Relaxed structures: amorphous Ge21Te29S25Se25

A learned potential made each cell by melting and quenching, and DFT then relaxed it at 0 K.

A cell of the glass, with its volume free (21 Ge, 25 S, 25 Se and 29 Te atoms), relaxed in r2SCAN+rVV10:
100
Lattice="14.5526 0 0 0 14.5526 0 0 0 14.5526" pbc="T T T"
Te 5.032 10.388 -0.001
Ge 0.823 11.893 -0.001
Se 10.578 0.411 0.132
Ge 10.116 7.74 0.239
Te 0.576 1.899 0.343
Te 5.631 5.141 0.483
Te 5.505 0.747 0.784
Ge 12.465 10.215 0.847
Ge 12.383 13.625 0.865
Se 2.613 12.952 1.073
Te 12.878 3.955 1.281
Te 3.356 8.627 1.251
S 11.106 11.882 1.438
Te 8.79 5.955 1.589
S 14.492 10.667 1.662
S 11.672 8.356 1.773
Te 2.387 3.25 1.994
Te 8.164 1.33 2.17
Se 8.209 9.964 2.647
S 13.55 14.49 2.623
Te 0.588 5.488 3.277
Ge 7.755 7.725 3.259
Te 11.721 2.523 3.438
Se 6.97 3.147 3.654
Te 8.544 13.682 3.807
Se 5.485 7.508 3.972
Se 3.709 10.928 4
Te 5.043 13.105 3.968
Se 0.153 8.11 4.084
Te 2.887 0.224 4.357
Te 12.761 13.23 4.507
Se 10.643 4.453 4.75
Te 12.378 8.983 4.874
Ge 8.675 9.947 4.999
S 4.151 3.816 5.076
Se 8.923 7.581 5.331
Ge 5.15 9.537 5.349
Te 10.597 0.157 5.373
S 10.468 10.987 5.573
Se 0.481 2.224 5.666
Ge 0.716 4.603 5.762
Te 7.77 2.676 6.002
S 6.89 10.792 6.035
Ge 4.11 1.767 6.091
S 6.175 0.916 6.445
Te 3.092 5.383 6.523
Te 1.264 9.288 6.713
Ge 11.763 4.369 6.876
S 13.675 5.548 7.024
Se 13.283 9.926 6.996
Se 4.068 8.918 7.309
S 12.084 2.19 7.381
S 0.457 13.845 7.468
S 4.013 12.832 7.71
Ge 1.14 1.407 7.853
Te 6.515 5.912 7.902
Se 10.319 5.804 8.136
S 3.282 1.88 8.189
Se 10.054 9.623 8.565
Ge 1.954 12.631 8.583
S 8.685 13.148 8.631
Te 6.548 8.418 8.959
Se 1.227 10.46 9.071
S 8.95 2.329 9.326
Ge 11.158 1.923 9.408
S 1.837 5.14 9.569
S 0.101 1.936 9.764
Ge 9.741 4.372 9.95
Se 11.501 10.874 9.887
Ge 4.48 13.273 9.859
Se 8.955 8.128 10.052
Te 5.882 4.52 10.211
Ge 10.258 12.88 10.181
Se 12.041 14.454 10.222
Se 5.927 0.513 10.393
Ge 7.355 13.185 10.453
S 11.776 3.698 10.628
Se 13.645 7.759 10.602
S 5.78 11.607 10.635
S 2.401 13.474 10.617
Ge 1.456 3.339 10.891
Ge 0.896 6.318 11.204
Te 8.072 5.346 11.68
Se 3.403 2.448 11.762
Se 2.844 7.461 11.947
S 8.928 13.02 12.008
Se 0.146 4.507 12.549
S 1.356 10.616 12.787
Ge 12.945 7.975 12.855
Te 6.692 8.769 13.058
S 11.259 6.533 13.23
S 12.261 10.08 13.178
Se 13.805 13.392 13.529
Te 11.567 2.513 13.709
Ge 1.797 8.643 13.73
Se 8.992 9.561 13.707
Te 2.839 0.425 13.771
Te 6.535 2.806 13.802
Te 2.974 4.94 14.428
S 14.523 7.448 14.351

A cell of the glass, with its volume free (21 Ge, 25 S, 25 Se and 29 Te atoms), relaxed in r2SCAN+rVV10:
100
Lattice="14.784 0 0 0 14.784 0 0 0 14.784" pbc="T T T"
S 14.296 10.525 0.183
S 0.988 14.042 0.167
Se 9.809 2.281 0.414
Se 1.941 2.574 0.646
Te 1.268 6.272 0.724
S 4.166 10.104 0.665
Ge 9.163 4.533 0.97
Se 12.349 13.295 1.022
Te 12.302 7.068 1.087
Ge 5.851 8.693 1.058
Te 13.884 4.838 1.579
S 6.706 0.665 1.654
Ge 4.948 14.062 1.744
Ge 1.581 0.581 1.843
Ge 7.385 11.56 1.878
Se 4.988 6.704 1.991
Ge 13.663 11.611 2.041
Se 10.333 6.109 2.325
Te 1.327 8.529 2.255
S 7.388 4.427 2.361
S 7.473 9.407 2.449
S 9.161 12.75 2.497
S 5.506 12.233 2.885
S 3.353 0.046 3.116
S 12.365 10.202 3.201
S 0.705 12.137 3.236
Ge 8.073 14.588 3.2
S 14.666 0.957 3.254
Te 9.975 1.604 3.369
Ge 3.319 7.469 3.522
Ge 8.279 3.487 4.153
S 2.641 5.476 4.298
Ge 14.667 13.831 4.444
Se 13.694 6.842 4.797
S 12.484 13.576 4.906
Ge 12.145 11.371 5.078
Se 6.281 2.901 5.27
Se 4.279 8.79 5.279
Se 7.047 13.957 5.253
S 9.427 4.886 5.468
Se 9.845 11.378 5.614
Ge 0.985 6.042 5.713
Te 13.446 2.89 5.832
Te 6.401 7.389 5.854
Te 3.037 12.513 6.211
Se 1.234 14.287 6.339
Ge 7.266 1.158 6.5
Ge 13.165 8.317 6.61
S 13.523 10.551 6.613
S 9.497 1.46 6.771
Se 0.772 3.881 6.775
Se 10.876 7.749 6.993
Te 1.779 7.95 7.307
Ge 9.727 9.792 7.345
Ge 9.689 3.655 7.36
Te 7.188 9.329 7.621
Te 12.164 4.114 8.04
Se 5.914 0.804 8.386
S 14.372 7.709 8.377
Te 2.544 11.266 8.615
Te 6.977 13.308 8.99
Se 8.126 3.818 9.133
Se 10.061 11.017 9.372
Te 12.903 14.714 9.421
Te 10.179 0.421 9.487
Te 8.576 6.19 10.044
Se 4.802 5.908 10.185
Se 3.129 13.156 10.197
S 5.35 8.037 10.312
Te 14.111 11.189 10.325
Te 11.32 6.23 10.419
Se 0.898 5.791 10.644
Te 13.11 2.461 11.048
Te 8.879 9.577 11.132
Te 0.778 13.87 11.102
Te 7.199 13.593 11.63
Ge 2.987 5.851 11.75
Se 0.831 9.735 11.719
S 2.098 1.14 11.858
S 4.868 10.818 12.029
Se 12.419 12.407 11.992
Te 14.289 7.407 12.051
Te 9.769 14.716 12.222
Te 6.488 2.401 12.414
Ge 5.114 8.629 12.459
Te 9.222 2.98 12.666
Te 12.318 4.893 12.657
Te 10.771 8.507 12.819
S 3.336 4.033 12.987
Se 3.073 7.734 13.209
Se 13.383 1.371 13.346
Ge 0.949 1.166 13.736
Te 5.593 4.655 13.762
S 8.574 5.289 13.774
S 6.815 8.174 13.869
Ge 5.221 11.556 14.099
Ge 12.407 11.522 14.185
Se 4.261 13.698 14.271
S 7.415 11.748 14.447
Se 10.557 10.148 14.778

A cell of the glass, with its volume free (21 Ge, 25 S, 25 Se and 29 Te atoms), relaxed in r2SCAN+rVV10:
100
Lattice="14.5647 0 0 0 14.5647 0 0 0 14.5647" pbc="T T T"
S 1.731 2.098 0.267
Te 0.574 11.596 0.578
Se 12.615 1.762 0.89
S 11.944 12.774 1.225
Te 2.881 0.227 1.268
S 12.527 5.346 1.349
Se 7.445 0.561 1.584
S 1.148 6.921 1.556
Te 9.711 11.599 1.717
Te 6.754 9.923 1.813
Se 5.169 11.947 1.884
S 9.503 3.443 1.954
Se 8.582 7.294 2.058
Se 13.691 10.054 2.06
Ge 11.71 3.465 2.213
Te 4.409 6.421 2.293
Ge 12.153 0.051 2.433
Te 6.908 5.422 2.667
Ge 14.279 5.649 2.736
Ge 8.907 1.596 3.135
Ge 0.614 8.502 3.088
Ge 6.438 13.595 3.11
Te 4.121 1.939 3.172
Se 1.03 3.739 3.229
Se 14.073 0.071 3.892
S 10.511 0.259 3.92
Te 1.612 11.986 3.932
Se 2.546 9.562 3.964
Ge 8.472 8.221 4.279
Se 6.351 9.273 4.286
S 12.114 3.464 4.417
S 13.912 7.145 4.375
S 4.802 14.557 4.36
Ge 14.071 2.386 4.475
S 7.826 12.643 4.5
Se 10.261 9.742 4.639
Se 7.893 2.224 5.189
Se 3.201 5.606 5.767
Te 13.512 10.645 5.939
Te 5.126 3.929 6.007
Te 8.356 6.333 6.038
Te 2.234 13.141 6.347
S 0.298 2.724 6.535
Te 6.835 13.46 6.705
Te 9.859 1.801 6.871
S 10.485 6.953 6.98
Ge 10.239 9.178 6.956
Te 3.82 1.923 7.423
Ge 14.511 12.52 7.402
Se 12.659 14.087 7.354
S 1.643 8.409 7.677
Ge 3.199 6.789 7.846
Ge 13.808 1.431 8.044
Te 8.968 12.386 7.997
Se 8.271 9.907 8.107
Se 12.098 10.108 8.067
Se 5.401 7.557 8.312
S 13.237 6.267 8.453
Te 4.693 11.028 8.909
Te 8.502 2.429 9.118
Te 5.613 0.535 9.199
S 12.432 2.79 9.164
Ge 0.598 7.128 9.177
S 1.008 0.857 9.29
Se 9.291 4.851 9.538
S 2.21 5.599 9.46
Se 0.221 11.727 9.684
Se 3.827 13.362 9.718
Ge 12.517 6.975 10.444
Se 10.402 8.016 10.417
Ge 0.139 13.862 10.637
Se 5.89 4.696 10.829
Te 5.596 7.218 10.831
Se 3.412 10.083 10.867
S 14.372 8.102 11.034
Ge 12.613 1.963 11.246
S 12.603 14.303 11.248
S 3.157 2.382 11.316
Te 6.874 12.815 11.347
Ge 10.271 4.611 11.704
S 12.368 5.338 11.949
Te 9.434 13.235 12.215
S 14.338 2.932 12.295
Se 10.574 2.381 12.422
Ge 4.186 4.035 12.406
S 1.445 13.94 12.454
Ge 1.548 1.611 12.672
Te 7.045 1.868 12.722
Ge 9.942 7.724 12.778
S 2.784 5.651 13.07
Se 8.21 9.367 13.128
Se 11.941 10.513 13.056
S 8.981 5.719 13.185
Te 4.436 10.908 13.171
Te 5.47 14.227 13.318
Ge 9.736 11.135 13.704
Te 4.485 7.01 14.088
Te 11.945 8.329 14.326
Te 2.41 9.524 14.367
Te 5.573 3.355 14.469

A cell of the glass, with its volume free (21 Ge, 25 S, 25 Se and 29 Te atoms), relaxed in r2SCAN+rVV10:
100
Lattice="14.5694 0 0 0 14.5694 0 0 0 14.5694" pbc="T T T"
Se 8.002 6.921 0.539
Te 0.854 2.596 0.593
Se 7.814 12.919 0.741
Te 4.781 7.291 0.908
Te 0.261 13.726 0.958
Se 13.905 10.261 1.105
Se 12.046 8.77 1.164
Te 10.072 10.423 1.178
Te 7.555 4.514 1.256
Se 2.34 7.96 1.3
Te 4.72 4.537 1.477
Se 4.45 0.444 1.7
Te 11.924 5.078 1.701
S 3.577 11.429 1.69
Te 10.636 13.763 2.137
Te 9.964 1.942 2.315
Te 13.069 2.707 2.297
Se 6.586 10.023 2.592
Ge 2.525 9.777 2.82
Se 7.458 1.585 3.065
Se 13.53 6.506 3.11
Ge 3.782 13.195 3.08
Se 0.282 10.506 3.243
Te 13.098 13.654 3.243
Ge 8.804 9.87 3.393
Te 1.968 1.713 3.941
S 1.807 13.839 3.972
Se 9.074 7.632 4.147
Te 3.297 5.33 4.323
Ge 5.485 10.56 4.619
Te 14.432 4.677 4.751
S 3.506 9.497 4.805
Se 5.351 12.913 4.832
Se 12.409 9.153 4.949
S 9.217 11.497 4.872
S 9.304 4.089 4.971
Se 5.518 6.385 5.001
Ge 7.931 2.356 5.248
Te 1.323 6.684 5.933
Ge 10.536 8.08 5.937
S 12.239 1.501 5.977
S 8.871 0.582 6.247
S 0.583 11.19 6.25
S 6.123 2.784 6.496
S 6.36 9.716 6.486
Te 1.53 2.439 6.657
S 11.335 6.157 6.737
Ge 8.364 10.652 6.734
Ge 6.032 4.993 6.835
Ge 13.06 10.503 6.757
S 11.923 12.441 6.88
Ge 9.531 4.861 7.029
Te 14.142 0.636 7.208
Ge 10.538 1.446 7.446
S 9.637 9.112 7.7
S 7.794 5.97 7.857
S 3.347 12.473 8.244
Ge 1.459 11.3 8.295
Se 4.198 5.23 8.362
Se 8.308 12.341 8.389
S 10.063 3.331 8.563
Se 12.967 9.033 8.582
Ge 10.644 12.647 8.686
Se 1.94 9.088 8.925
S 10.948 0.211 9.278
Se 3.756 1.482 9.259
S 0.022 12.386 9.635
S 5.368 9.753 9.761
Te 0.766 5.934 9.91
Ge 4.607 3.581 10.011
Te 12.65 5.756 10.01
Ge 4.267 11.663 10.149
Ge 13.224 10.719 10.196
S 6.763 3.328 10.548
S 11.226 11.626 10.626
S 5.772 13.174 10.747
Ge 4.527 0.429 11.213
S 0.315 2.282 11.225
Ge 1.954 9.495 11.252
Se 6.252 6.547 11.418
Te 12.575 2.746 11.576
Ge 5.233 8.664 11.723
Ge 1.251 4.24 11.83
S 2.773 11.493 11.797
Se 9.793 5.41 12.016
Se 3.605 4.197 12.081
Te 8.654 9.541 12.166
S 3.158 7.95 12.268
Te 14.111 9.499 12.321
Te 11.811 7.058 12.371
Te 6.317 1.908 12.548
Ge 8.194 7.016 12.691
Te 9.188 1.263 12.807
Se 3.013 0.077 12.92
Te 8.892 13.145 13.035
Se 6.405 9.968 13.345
Te 13.119 13.358 13.459
Se 12.064 1.13 13.601
Te 0.607 5.164 14.167
Te 5.294 13.739 14.226

A cell of the glass, with its volume free (21 Ge, 25 S, 25 Se and 29 Te atoms), relaxed in r2SCAN+rVV10:
100
Lattice="14.5123 0 0 0 14.5123 0 0 0 14.5123" pbc="T T T"
Se 1.747 6.143 0.041
Te 9.955 5.719 0.089
Te 11.645 3.554 0.492
S 14.079 14.367 0.595
Te 11.553 7.754 0.667
Se 7.494 14.233 0.706
Ge 6.311 9.653 0.782
Ge 12.921 12.542 1.294
S 4.701 8.264 1.474
Se 10.614 12.915 1.465
Te 3.279 0.411 1.6
Ge 2.765 9.345 1.838
Se 3.318 11.674 1.878
Se 7.359 10.839 2.511
Te 1.107 5.162 2.619
Se 10.62 1.626 3.048
Se 3.545 2.531 3.092
Te 10.9 10.628 3.322
Se 7.674 3.901 3.4
Se 13.364 11.484 3.384
Te 0.02 7.497 3.506
Te 5.142 11.661 3.664
S 11.228 5.378 3.897
S 2.113 8.613 3.868
Se 0.092 0.499 4.159
Ge 9.891 3.606 4.171
Te 4.479 5.911 4.194
S 8.138 7.549 4.162
S 7.63 0.042 4.599
Ge 1.871 2.015 4.711
Ge 6.998 5.686 4.814
Ge 10.11 7.018 5.03
Ge 9.738 0.73 5.075
Se 1.9 11.737 5.242
Se 0.961 4.102 5.344
Se 11.556 8.852 5.268
S 11.006 13.566 5.861
S 8.308 11.14 6.002
Ge 0.971 13.795 6.014
Te 4.877 9.178 6.217
Se 9.813 2.714 6.396
Ge 6.74 0.081 6.627
Se 2.707 0.807 6.579
Te 3.051 5.403 6.579
S 1.01 10.196 6.576
Se 5.061 12.943 6.851
S 5.956 2.155 7.005
S 7.323 5.481 6.999
Te 12.85 6.369 7.222
Ge 6.434 11.004 7.215
Ge 9.506 12.613 7.193
Te 9.828 6.104 7.471
S 14.098 13.311 7.704
Te 5.132 7.192 8.158
S 8.292 14.226 8.193
Ge 0.585 11.415 8.386
Se 13.642 2.169 8.488
Ge 13.614 4.508 8.892
Se 10.51 11.548 9.031
S 1.217 4.999 9.125
Te 0.192 7.737 9.075
Te 11.341 1.342 9.188
Ge 6.114 2.274 9.216
S 6.721 10.408 9.328
S 2.605 11.879 9.351
Se 13.727 10.12 9.749
S 8.111 2.947 10.036
S 4.944 4.045 9.985
Te 2.796 1.216 10.19
Se 5.237 0.338 10.341
Te 3.178 7.323 10.288
Ge 8.511 11.339 10.309
Se 12.135 4.747 10.909
Ge 1.98 13.315 10.925
Te 10.911 7.191 10.964
S 7.299 6.57 11.1
Ge 6.848 4.4 11.182
S 14.306 13.634 11.282
Se 7.785 13.335 11.444
Te 11.443 0.458 11.786
Se 8.887 9.602 11.839
Te 4.442 9.113 11.912
Se 14.258 2.788 12.487
Te 3.262 3.061 12.514
Te 14.072 5.46 12.637
Te 12.677 8.366 12.565
Ge 6.063 7.319 12.86
Se 2.586 12.719 13.148
S 6.88 3.835 13.337
Ge 0.243 13.066 13.417
Te 9.993 1.866 13.619
S 5.805 11.176 13.723
Ge 7.698 12.456 13.664
S 1.396 2.426 13.908
Te 9.876 11.072 13.892
Te 4.949 5.164 14.065
S 13.653 11.24 14.086
Te 5.323 0.937 14.417
S 7.558 8.003 14.416
Te 1.081 8.62 14.481

A cell of the glass, with its volume free (21 Ge, 25 S, 25 Se and 29 Te atoms), relaxed in r2SCAN+rVV10:
100
Lattice="14.6365 0 0 0 14.6365 0 0 0 14.6365" pbc="T T T"
Ge 0.91 7.523 0.276
Se 3.425 12.437 0.326
S 1.32 9.698 0.526
Se 10.532 0.921 0.84
S 6.923 14.305 0.752
Se 9.963 11.951 0.986
Se 8.951 8.43 1.528
Te 10.722 4.922 1.594
Te 3.189 0.979 2.015
S 4.249 8.058 2.063
Ge 8.125 12.955 2.104
S 0.734 6.702 2.366
Ge 10.214 10.156 2.531
S 12.375 9.584 2.686
S 6.595 11.43 2.707
S 3.649 4.427 2.782
Ge 2.887 6.527 2.944
Se 13.604 13.074 2.87
Ge 9.657 1.249 3.02
Te 8.91 6.447 3.104
Se 8.001 2.974 3.17
Se 1.08 1.658 3.266
Te 12.422 3.747 3.331
S 8.785 14.057 3.952
Ge 13.371 11.052 4.056
S 11.362 1.739 4.338
Ge 0.523 14.208 4.252
Se 0.722 9.816 4.35
S 2.51 13.222 4.473
S 9.695 10.728 4.62
Ge 7.454 10.753 4.682
Ge 4.039 4.721 4.985
S 3.163 6.777 5.148
Se 6.85 8.489 5.169
Ge 7.088 2.71 5.325
S 5.456 1.195 5.47
Se 6.317 4.953 5.577
Ge 2.02 11.35 5.567
Se 3.939 10.044 5.67
Te 14.418 6.117 5.772
Te 12.013 7.33 5.945
S 14.218 0.116 6.223
Se 12.389 11.317 6.218
Se 6.987 12.357 6.344
S 2.796 3.514 6.398
Te 10.413 5.202 6.758
S 8.645 2.217 6.896
Te 12.657 3.528 7.144
Te 8.561 8.352 7.093
Ge 4.288 2.05 7.193
Ge 13.968 12.76 7.23
Te 5.187 11.035 7.675
S 1.333 11.845 7.666
Te 10.911 0.056 8.32
Te 0.795 6.072 8.373
Te 3.111 0.202 8.519
Te 4.446 6.733 8.463
Te 0.89 8.84 8.453
S 5.554 3.238 8.645
Ge 7.405 2.029 8.774
Te 0.905 1.689 9.013
S 11.681 2.245 8.972
S 7.16 14.449 9.134
Te 7.054 6.965 9.162
S 11.123 8.168 9.444
Te 12.819 13.124 9.506
Te 3.324 8.958 9.788
Se 9.651 11.571 9.997
Te 7.193 10.909 10.147
Te 10.344 5.962 10.186
Se 8.668 3.017 10.511
Te 13.828 4.694 10.889
Ge 10.461 9.59 11.096
Te 1.547 3.354 11.197
Ge 6.996 14.357 11.382
S 2.421 13.27 11.564
Se 1.655 11.194 11.694
Te 5.687 5.359 11.942
Te 13.908 8.25 11.907
Se 5.401 1.285 12.134
Se 6.222 12.245 12.097
Ge 6.939 3.085 12.169
Se 12.461 10.306 12.227
S 9.042 14.583 12.321
Te 8.555 8.629 12.544
Te 13.404 0.495 12.701
Te 11.95 3.565 12.797
Te 10.217 6.467 12.979
Se 4.839 9.34 13.328
Se 2.505 6.249 13.699
Ge 2.815 10.523 13.731
Ge 1.914 13.783 13.714
S 13.545 7.151 14.05
S 7.978 3.025 14.131
Se 14.275 13.249 14.128
Ge 8.504 0.837 14.292
Se 2.402 1.411 14.283
Se 13.632 2.493 14.341
Se 6.319 6.064 14.342
Ge 4.386 7.39 14.58
